Relaxed point defects in Be2CuGaHgTe5 (C2221)

Each is one defect in a periodic cell, named by the atoms that it adds and removes. Nearby atoms may have rearranged, and its site needn't be the most stable one. Unless it was free, the lattice is the bulk crystal's, which may come from another functional.

One interstitial H atom (Be16Cu8Ga8HHg8Te40, charge +1), loosely relaxed in r2SCAN+rVV10:
81
Lattice="0 11.9907 0 0 5.9953 -11.8882 -14.7777 2.9977 5.9441" pbc="T T T"
Te -3.006 10.579 -10.291
Te -2.996 16.568 -10.257
H -1.218 7.511 -9.145
Cu -1.602 9.03 -8.867
Be -4.496 11.985 -8.93
Cu -1.537 14.97 -8.924
Be -4.511 17.979 -8.94
Te -6.088 10.647 -7.633
Te -2.998 13.385 -7.588
Te -6.072 16.631 -7.616
Te -3.048 7.386 -7.52
Te -0.004 4.357 -7.438
Te -8.703 7.641 -7.269
Te -8.699 13.634 -7.27
Be -7.377 11.991 -5.956
Ga -1.479 11.982 -5.961
Cu -13.191 12.097 -5.995
Be -10.26 14.986 -5.956
Hg -4.589 14.976 -5.955
Be -7.37 17.985 -5.96
Ga -1.455 5.974 -5.921
Be -10.272 8.978 -5.941
Hg -4.647 9.073 -5.894
Cu -13.237 17.968 -5.947
Te -11.746 7.541 -4.611
Te -8.694 10.329 -4.643
Te -11.742 13.597 -4.587
Te -8.684 16.329 -4.648
Te -14.689 10.527 -4.535
Te -0.003 13.602 -4.475
Te -14.776 16.605 -4.465
Te -3.001 4.574 -4.32
Te -6.068 7.327 -4.291
Te -2.973 10.581 -4.305
Te -6.075 13.327 -4.294
Cu -1.536 2.981 -2.992
Hg -10.164 5.952 -2.954
Be -4.496 5.982 -2.978
Be -7.4 8.982 -2.982
Cu -1.535 8.964 -2.977
Hg -10.163 11.968 -2.966
Be -4.504 11.981 -2.991
Ga -13.292 14.995 -2.983
Be -7.4 14.979 -2.985
Ga -13.205 8.912 -2.927
Te -6.079 4.639 -1.668
Te -6.075 10.64 -1.675
Te -3.003 13.393 -1.656
Te -3.001 7.39 -1.638
Te -0.013 4.383 -1.517
Te -14.752 13.357 -1.492
Te -8.695 7.639 -1.322
Te -11.758 10.397 -1.324
Te -8.695 13.641 -1.317
Te -11.784 16.384 -1.333
Ga -1.526 11.912 -0.076
Hg -4.609 2.973 -0.021
Cu -13.244 5.992 -0.002
Be -7.378 5.989 -0.004
Ga -1.467 6 -0.017
Be -10.262 8.976 0.002
Hg -4.597 8.985 -0.016
Cu -13.234 11.978 0.006
Be -7.375 11.984 -0.014
Be -10.277 14.98 -0.005
Te -8.713 4.343 1.316
Te -11.771 7.573 1.331
Te -8.693 10.333 1.303
Te -11.767 13.571 1.334
Te -14.765 10.608 1.487
Te -6.072 7.33 1.654
Te -6.082 13.329 1.653
Ga -13.303 14.976 2.946
Be -7.414 2.988 2.958
Hg -10.208 5.98 2.992
Ga -13.274 8.989 2.961
Be -7.4 8.983 2.957
Hg -10.183 11.969 2.968
Te -14.763 13.335 4.436
Te -11.814 4.379 4.636
Te -11.771 10.385 4.608

One interstitial H atom (Be16Cu8Ga8HHg8Te40, charge -1), relaxed in r2SCAN+rVV10:
81
Lattice="0 11.9907 0 0 5.9953 -11.8882 -14.7777 2.9977 5.9441" pbc="T T T"
Te -2.944 10.56 -10.31
Te -2.984 16.568 -10.247
Be -5.103 11.48 -9.588
Cu -1.509 9.005 -8.897
Cu -1.554 14.963 -8.857
Be -7.452 15.1 -8.878
Be -4.506 17.994 -8.934
Be -7.477 8.916 -8.83
Te -2.981 7.399 -7.593
Te -6.159 10.613 -7.588
Te -3.005 13.295 -7.644
Te -6.065 16.676 -7.571
Te 0.001 4.389 -7.431
Te -0.004 10.42 -7.421
Te -8.712 13.697 -7.263
Te -8.734 7.59 -7.194
Hg -4.564 8.995 -5.977
Be -7.382 12.047 -5.964
Ga -1.468 12.1 -5.963
Hg -4.461 14.946 -6.046
Be -7.36 5.997 -5.889
Ga -1.477 6 -5.935
Be -10.288 9.014 -5.94
Cu -13.241 12.013 -5.949
Be -10.276 15.022 -5.927
Cu -13.235 17.992 -5.944
Te -8.712 10.403 -4.672
Te -11.786 7.606 -4.611
Te -11.783 13.612 -4.609
Te -8.706 16.356 -4.592
Te -0.002 7.63 -4.453
Te -14.774 10.636 -4.465
Te -2.972 10.593 -4.367
Te -14.769 16.644 -4.444
Te -3.014 4.607 -4.315
Te -6.075 7.392 -4.27
Te -6.051 13.381 -4.322
Cu -1.508 3.038 -3.003
Be -4.516 6.012 -2.962
Ga -13.303 9.008 -2.982
Cu -1.54 9.02 -2.98
Be -7.465 9.065 -2.994
Hg -10.201 12.01 -2.968
Be -4.5 11.978 -3.047
Ga -13.29 15.015 -2.963
Be -7.385 14.993 -2.97
Hg -10.111 6.122 -2.919
Te -6.074 10.695 -1.694
Te -2.887 13.292 -1.746
Te -6.02 4.597 -1.645
Te -2.984 7.409 -1.644
Te -11.825 10.457 -1.35
Te -11.74 16.432 -1.368
Te -8.655 7.77 -1.339
Te -8.694 13.661 -1.32
Hg -4.385 2.869 -0.12
Hg -4.561 9.044 -0.07
Be -10.248 9.071 -0.102
Cu -13.202 6.029 -0.026
Ga -1.445 6.024 -0.006
Cu -13.284 12.025 0.004
Be -7.343 12.041 0.001
Ga -1.443 11.961 0.013
Be -10.285 14.997 -0.022
Be -6.768 5.407 0.594
Te -11.734 7.644 1.277
Te -8.71 10.417 1.293
Te -11.8 13.61 1.32
Te -8.756 4.259 1.418
H -5.845 4.664 1.378
Te -14.723 16.66 1.482
Te -6.132 7.535 1.661
Te -6.042 13.378 1.653
Ga -13.272 8.997 2.939
Hg -10.205 6.058 2.953
Hg -10.231 12.018 2.961
Ga -13.293 15.022 2.973
Te -14.759 7.4 4.441
Te -14.751 13.365 4.444
Te -11.772 4.427 4.604
Te -11.784 10.401 4.604

One interstitial H atom (Be16Cu8Ga8HHg8Te40, atomic moments summing to 0.6 μB), relaxed in r2SCAN+rVV10:
81
Lattice="0 11.9907 0 0 5.9953 -11.8882 -14.7777 2.9977 5.9441" pbc="T T T"
Te -0.002 13.612 -10.406
Te -2.983 10.546 -10.279
Te -3.007 16.584 -10.222
H -1.185 7.363 -9.209
Cu -1.531 8.92 -8.953
Be -4.493 11.965 -8.932
Be -7.377 14.977 -8.913
Cu -1.536 14.978 -8.914
Be -4.519 17.974 -8.916
Te -6.094 10.642 -7.629
Te -2.992 13.365 -7.59
Te -6.076 16.634 -7.589
Te -3.054 7.404 -7.529
Te -0.005 4.375 -7.434
Te -8.701 7.639 -7.275
Te -8.71 13.64 -7.278
Be -7.401 11.989 -5.972
Ga -1.478 11.951 -5.96
Cu -13.167 12.131 -6.013
Be -10.255 14.996 -5.953
Hg -4.566 14.963 -5.956
Be -7.38 5.996 -5.945
Ga -1.473 5.982 -5.939
Be -10.269 8.969 -5.941
Hg -4.638 9.045 -5.901
Cu -13.248 17.993 -5.938
Te -11.752 7.565 -4.607
Te -8.704 10.33 -4.641
Te -14.615 10.501 -4.596
Te -11.732 13.607 -4.579
Te -8.693 16.337 -4.634
Te 0.001 7.609 -4.46
Te -3.012 4.595 -4.326
Te -6.087 7.333 -4.277
Te -2.992 10.572 -4.299
Te -6.106 13.327 -4.327
Cu -1.54 2.988 -3.025
Hg -10.193 5.975 -2.955
Be -4.509 5.988 -2.973
Be -7.411 8.984 -2.972
Cu -1.536 8.967 -2.973
Be -4.549 11.987 -3.032
Ga -13.3 14.991 -2.974
Be -7.399 14.984 -2.987
Ga -13.181 8.99 -2.888
Hg -10.184 11.956 -2.949
Te -3.072 13.413 -1.755
Te -6.079 4.641 -1.665
Te -6.082 10.637 -1.674
Te -3.008 7.394 -1.631
Te -0.025 4.374 -1.525
Te -14.764 13.323 -1.518
Te -8.696 7.639 -1.308
Te -8.69 13.644 -1.323
Te -11.791 16.385 -1.325
Te -11.698 10.413 -1.231
Ga -1.567 11.984 -0.099
Hg -4.581 2.959 -0.034
Cu -13.248 6.004 0.002
Be -7.374 5.99 -0.005
Ga -1.476 5.992 -0.011
Hg -4.579 9.013 0.008
Cu -13.243 11.994 0.019
Be -7.368 11.99 -0.01
Be -10.27 14.98 -0.009
Be -10.222 8.98 0.054
Te -8.708 4.344 1.309
Te -11.764 7.572 1.339
Te -8.659 10.337 1.337
Te -11.765 13.585 1.337
Te -14.775 16.588 1.464
Te -6.062 7.324 1.652
Te -6.075 13.33 1.656
Be -7.41 2.985 2.954
Hg -10.213 5.963 2.99
Ga -13.282 8.989 2.962
Hg -10.205 11.965 2.972
Ga -13.301 14.976 2.968
Te -14.773 13.35 4.434
Te -11.797 4.388 4.64
Te -11.786 10.389 4.623
